Crystal record: Be4Si3CN8 (C2)

This crystal was built from BeCN2 (I-42d; itself a constructed crystal) by replacing 75% of the C by Si in an ordered pattern.

r2SCAN: meta-GGA DFT (our DFT code), gave the structure
HSE06: hybrid DFT (our DFT code), at the r2SCAN geometry
PBEsol: plane-wave DFT (our DFT code), relaxed for itself

Computing times, on virtual CPUs of a shared AMD EPYC server
Method | k-points | One run
r2SCAN (our DFT code) | 6×6×6 | 88 s on 1 CPU
PBEsol (our DFT code) | 6×6×6 | 53 s on 1 CPU
mBJ (VASP) | 6×6×6 | not given
rMS-RPBEl (VASP) | 6×6×6 | not given
DD-RSH-CAM (VASP) | 3×3×3 | not given
HSE06 (our DFT code) | 3×3×3 | 36 s on 1 CPU
HSE06+BSE (VASP) | 7×7×7 | not given
One run is the wall time to compute the 16-atom cell from scratch, at fixed geometry with those k-points, plus any analysis of its bands, orbitals and charges, which differs between methods. One run of DD-RSH-CAM (VASP) leaves out the run for its permittivity. The time of a method with +BSE in its name includes its semilocal bands and screening, but not the run whose gap it borrows.

An atom moved by 1.0 Å as the cell relaxed, so its bonds may not be those that it was built with. The cell's proportions changed by 26% as it relaxed. The formation energy's elemental references include diamond-cubic C.

data_Be4Si3CN8
_symmetry_space_group_name_H-M 'C2'
_symmetry_Int_Tables_number 5
_cell_length_a 8.741
_cell_length_b 6.735
_cell_length_c 5.602
_cell_angle_alpha 90
_cell_angle_beta 128.46
_cell_angle_gamma 90
loop_
_atom_site_label
_atom_site_fract_x
_atom_site_fract_y
_atom_site_fract_z
Be1 0 0.3282 0
Be2 0.3185 0.4977 0.0693
Be3 0 0.6696 0.5
Si1 0 0.6751 0
Si2 0.1758 0.0018 0.4328
C1 0 0.33 0.5
N1 0.0027 0.8152 0.2555
N2 0.186 0.5035 0.183
N3 0.0056 0.2015 0.2782
N4 0.1737 0.4789 0.6747

At 0 K, r2SCAN finds no imaginary vibration at the zone centre.

Property | Method and value
Band gap (eV) | r2SCAN gives 3.98, HSE06 gives 4.91, PBEsol gives 3.45
Formation energy (eV/atom) | r2SCAN gives −1.036, PBEsol gives −1.001
Volume per atom (Å³) | r2SCAN gives 8.07, PBEsol gives 8.07
Mean static permittivity | r2SCAN gives 8.6, PBEsol gives 8.8
Bulk modulus (GPa) | PBEsol gives 238

In r2SCAN the gap is direct; the valence edge is mainly N p. Excitons were added by the Bethe-Salpeter equation (HSE06+BSE, in VASP), on PBEsol bands moved rigidly to the gap of HSE06. The equation's k-mesh and limited bands can put its refractive index 5% off, or 10% near the absorption edge. HSE06's gap is often 1 to 3 eV too narrow in a wide-gap crystal, and about 1 eV in a thin film, which puts the excitons too low by as much, and an index up to 15% too high. In HSE06+BSE, the mean refractive index at 589 nm is 2.13. The cohesive energies that follow leave out zero-point motion and spin-orbit coupling. Auxiliary-field quantum Monte Carlo (AFQMC, in our DFT code with VASP) gives a cohesive energy of 5.73 ± 0.06 eV/atom at the r2SCAN geometry, while PBEsol gives 6.15, r2SCAN gives 5.72, Hartree-Fock gives 3.69 and the RPA on Hartree-Fock's orbitals gives 5.36.